Relaxed structures: P63mc GaN(10-10) on Pmn21 AgCd2GaS4(110)

4 cells of GaN(10-10) on 1 of AgCd2GaS4(110), with [1-210] along [001]; the film is strained by +3.8% and +2.9% in the plane and −2.0% along its normal. The learned potential PET-MAD placed the film on the substrate, for up to three pairs of terminations. DFT then relaxed up to 6 Å on each side of the interface, with the rest of the substrate held and the rest of the film rigid, and the same atoms of each slab alone.

The interface (10 Ag, 20 Cd, 66 Ga, 56 N and 40 S atoms), relaxed in r2SCAN+rVV10:
192
Lattice="6.6091 0 0 0 10.6688 0 0 0 57.6" pbc="T T F"
S 2.608 1.434 6.868
S 5.817 4.287 7.321
Ag 0.316 2.09 7.436
Cd 3.55 3.474 7.825
S 2.611 8.671 8.066
Ga 3.265 0.118 8.556
S 5.586 0.179 8.57
Cd 0.244 8.737 8.696
Ga 6.561 4.816 9.352
S 2.227 4.896 9.413
Cd 3.289 7.12 9.92
S 5.804 6.901 9.954
S 2.552 0.924 10.602
Cd 0.01 1.098 10.715
Ag 3.278 3.331 11.137
S 5.823 3.457 11.052
Ag 0.008 7.913 12.106
S 2.542 7.794 12.246
Cd 3.335 10.179 12.545
S 5.872 10.296 12.654
Cd 0.03 4.174 13.335
S 2.567 4.301 13.432
Ga 3.316 6.408 13.88
S 5.591 6.4 13.889
Ga 0.011 0.412 14.66
S 2.287 0.42 14.651
S 5.872 2.519 15.108
Cd 3.335 2.646 15.205
S 2.567 7.193 15.886
Cd 0.03 7.31 15.995
S 5.847 9.694 16.294
Ag 3.312 9.575 16.434
Ag 0.008 3.448 17.369
S 2.542 3.329 17.509
Cd 3.335 5.713 17.808
S 5.872 5.83 17.917
Cd 0.03 10.377 18.598
S 2.567 10.504 18.696
Ga 3.316 1.943 19.143
S 5.591 1.935 19.152
Ga 0.011 6.615 19.923
S 2.287 6.623 19.914
S 5.872 8.722 20.371
Cd 3.335 8.849 20.469
S 2.567 2.727 21.149
Cd 0.03 2.844 21.259
S 5.847 5.229 21.557
Ag 3.312 5.11 21.697
Ag 0.008 9.651 22.632
S 2.542 9.532 22.773
Cd 3.335 1.248 23.071
S 5.872 1.365 23.181
Cd 0.03 5.912 23.861
S 2.567 6.039 23.959
Ga 3.316 8.146 24.406
S 5.591 8.138 24.416
Ga 0.011 2.149 25.187
S 2.287 2.157 25.177
S 5.872 4.256 25.634
Cd 3.335 4.383 25.732
S 2.567 8.931 26.412
Cd 0.03 9.047 26.522
S 5.847 0.763 26.82
Ag 3.312 0.644 26.96
Ag 6.601 4.998 27.985
S 2.538 4.964 28.132
S 5.838 7.47 28.272
Cd 3.288 7.441 28.365
Cd 0.056 1.528 29.096
S 2.571 1.291 29.253
Ga 3.249 3.409 29.663
S 5.511 3.655 29.878
Ga 6.46 8.579 30.155
S 2.131 8.341 30.491
S 5.729 10.581 30.744
Cd 3.204 10.585 31.41
S 5.358 7.289 31.622
S 2.249 3.707 31.708
Cd 6.428 4.945 31.821
Ag 2.696 6.293 31.784
N 2.846 0.436 33.629
Ga 2.793 2.392 33.707
Ga 6.083 7.592 33.784
N 6.129 0.475 33.926
N 6.178 5.638 33.951
N 2.841 5.813 34.047
Ga 6.129 2.284 34.075
Ga 2.817 7.666 34.079
Ga 1.176 10.433 34.505
N 1.194 3.066 34.645
N 4.438 3.074 34.581
N 1.117 8.424 34.559
N 4.484 8.438 34.632
Ga 4.483 10.439 34.556
Ga 1.209 5.048 34.724
Ga 4.491 5.053 34.666
N 1.205 0.373 36.449
N 4.451 0.391 36.467
Ga 1.196 2.352 36.487
Ga 4.449 2.367 36.469
N 4.494 5.73 36.528
Ga 1.145 7.728 36.472
Ga 4.488 7.723 36.489
N 1.174 5.741 36.556
N 6.126 3.046 37.302
N 2.826 3.072 37.321
N 2.815 8.392 37.308
N 6.127 8.415 37.321
Ga 2.825 10.388 37.329
Ga 6.133 10.417 37.301
Ga 2.836 5.076 37.351
Ga 6.133 5.051 37.352
N 2.825 0.393 39.175
N 6.13 0.393 39.175
Ga 2.826 2.391 39.156
Ga 6.13 2.391 39.156
N 2.825 5.728 39.175
N 6.13 5.728 39.175
Ga 2.826 7.726 39.156
Ga 6.13 7.726 39.156
N 1.174 3.061 40.02
N 4.479 3.061 40.02
Ga 1.173 5.059 40.039
Ga 4.478 5.059 40.039
N 1.174 8.396 40.02
N 4.479 8.396 40.02
Ga 1.173 10.393 40.039
Ga 4.478 10.393 40.039
N 1.173 0.393 41.877
N 4.478 0.393 41.877
Ga 1.174 2.391 41.857
Ga 4.478 2.391 41.857
N 1.173 5.728 41.877
N 4.478 5.728 41.877
Ga 1.174 7.726 41.857
Ga 4.478 7.726 41.857
N 2.826 3.061 42.722
N 6.131 3.061 42.722
Ga 2.825 5.059 42.74
Ga 6.13 5.059 42.74
N 2.826 8.396 42.722
N 6.131 8.396 42.722
Ga 2.825 10.393 42.74
Ga 6.13 10.393 42.74
N 2.825 0.393 44.578
N 6.13 0.393 44.578
Ga 2.826 2.391 44.559
Ga 6.13 2.391 44.559
N 2.825 5.728 44.578
N 6.13 5.728 44.578
Ga 2.826 7.726 44.559
Ga 6.13 7.726 44.559
N 1.174 3.061 45.423
N 4.479 3.061 45.423
Ga 1.173 5.059 45.442
Ga 4.478 5.059 45.442
N 1.174 8.396 45.423
N 4.479 8.396 45.423
Ga 1.173 10.393 45.442
Ga 4.478 10.393 45.442
N 1.175 0.405 47.287
N 4.479 0.405 47.287
Ga 1.175 2.41 47.271
Ga 4.48 2.41 47.271
N 1.175 5.739 47.287
N 4.479 5.739 47.287
Ga 1.175 7.745 47.271
Ga 4.48 7.745 47.271
N 2.828 3.064 48.111
N 6.132 3.064 48.111
Ga 2.826 5.043 48.092
Ga 6.13 5.043 48.092
N 2.828 8.398 48.111
N 6.132 8.398 48.111
Ga 2.826 10.377 48.092
Ga 6.13 10.377 48.092
N 2.828 0.434 50.006
N 6.132 0.434 50.006
Ga 2.826 2.431 50.037
Ga 6.131 2.431 50.037
N 2.828 5.769 50.006
N 6.132 5.769 50.006
Ga 2.826 7.766 50.037
Ga 6.131 7.766 50.037
Ga 1.175 4.916 50.537
Ga 4.479 4.916 50.537
Ga 1.175 10.251 50.537
Ga 4.479 10.251 50.537
N 1.174 3.103 50.737
N 4.479 3.103 50.737
N 1.174 8.437 50.737
N 4.479 8.437 50.737

The strained slab of P63mc GaN(10-10) alone (56 Ga and 56 N atoms), relaxed in r2SCAN+rVV10:
112
Lattice="6.6091 0 0 0 10.6688 0 0 0 30.24" pbc="T T F"
N 2.829 0.435 6.696
N 6.133 0.435 6.696
N 2.829 5.77 6.696
N 6.133 5.77 6.696
Ga 2.829 2.249 6.879
Ga 6.133 2.249 6.879
Ga 2.829 7.584 6.879
Ga 6.133 7.584 6.879
N 1.177 3.1 7.416
N 4.481 3.1 7.416
Ga 1.177 5.099 7.38
Ga 4.481 5.099 7.38
N 1.176 8.435 7.416
N 4.481 8.434 7.416
Ga 1.177 10.433 7.38
Ga 4.481 10.433 7.38
N 1.176 0.399 9.314
N 4.481 0.399 9.314
Ga 1.177 2.378 9.324
Ga 4.481 2.378 9.324
N 1.176 5.733 9.314
N 4.481 5.734 9.314
Ga 1.177 7.712 9.324
Ga 4.481 7.712 9.324
N 2.829 3.075 10.133
N 6.133 3.075 10.133
Ga 2.829 5.083 10.146
Ga 6.133 5.083 10.146
N 2.829 8.41 10.133
N 6.133 8.409 10.133
Ga 2.829 10.417 10.146
Ga 6.133 10.417 10.146
N 2.828 0.4 11.996
N 6.133 0.4 11.996
Ga 2.829 2.398 11.977
Ga 6.133 2.398 11.977
N 2.828 5.734 11.996
N 6.133 5.734 11.996
Ga 2.829 7.732 11.977
Ga 6.133 7.732 11.977
N 1.177 3.068 12.841
N 4.482 3.068 12.841
N 1.177 8.402 12.841
N 4.482 8.402 12.841
Ga 1.176 5.065 12.86
Ga 4.481 5.065 12.86
Ga 1.176 10.4 12.86
Ga 4.481 10.4 12.86
N 1.176 0.4 14.698
N 4.481 0.4 14.698
Ga 1.177 2.398 14.679
Ga 4.481 2.398 14.679
N 1.176 5.734 14.698
N 4.481 5.734 14.698
Ga 1.177 7.732 14.679
Ga 4.481 7.732 14.679
N 2.829 3.068 15.543
N 6.134 3.068 15.543
N 2.829 8.402 15.543
N 6.134 8.402 15.543
Ga 2.828 5.065 15.562
Ga 6.133 5.065 15.562
Ga 2.828 10.4 15.562
Ga 6.133 10.4 15.562
N 2.828 0.4 17.4
N 6.133 0.4 17.4
Ga 2.829 2.398 17.381
Ga 6.133 2.398 17.381
N 2.828 5.734 17.4
N 6.133 5.734 17.4
Ga 2.829 7.732 17.381
Ga 6.133 7.732 17.381
N 1.177 3.068 18.245
N 4.482 3.068 18.245
N 1.177 8.402 18.245
N 4.482 8.402 18.245
Ga 1.176 5.065 18.264
Ga 4.481 5.065 18.264
Ga 1.176 10.4 18.264
Ga 4.481 10.4 18.264
N 1.177 0.411 20.108
N 4.482 0.411 20.108
Ga 1.178 2.417 20.093
Ga 4.483 2.417 20.093
N 1.177 5.746 20.108
N 4.482 5.746 20.108
Ga 1.178 7.751 20.093
Ga 4.483 7.751 20.093
N 2.831 3.071 20.932
N 6.135 3.071 20.932
Ga 2.829 5.049 20.913
Ga 6.133 5.049 20.913
N 2.831 8.405 20.932
N 6.135 8.405 20.932
Ga 2.829 10.384 20.913
Ga 6.133 10.384 20.913
N 2.831 0.441 22.828
N 6.135 0.441 22.828
N 2.831 5.775 22.828
N 6.135 5.775 22.828
Ga 2.829 2.438 22.859
Ga 6.134 2.438 22.859
Ga 2.829 7.772 22.859
Ga 6.134 7.772 22.859
Ga 1.178 4.923 23.359
Ga 4.482 4.923 23.359
Ga 1.178 10.257 23.359
Ga 4.482 10.257 23.359
N 1.177 3.109 23.558
N 4.482 3.109 23.558
N 1.177 8.444 23.558
N 4.482 8.444 23.558
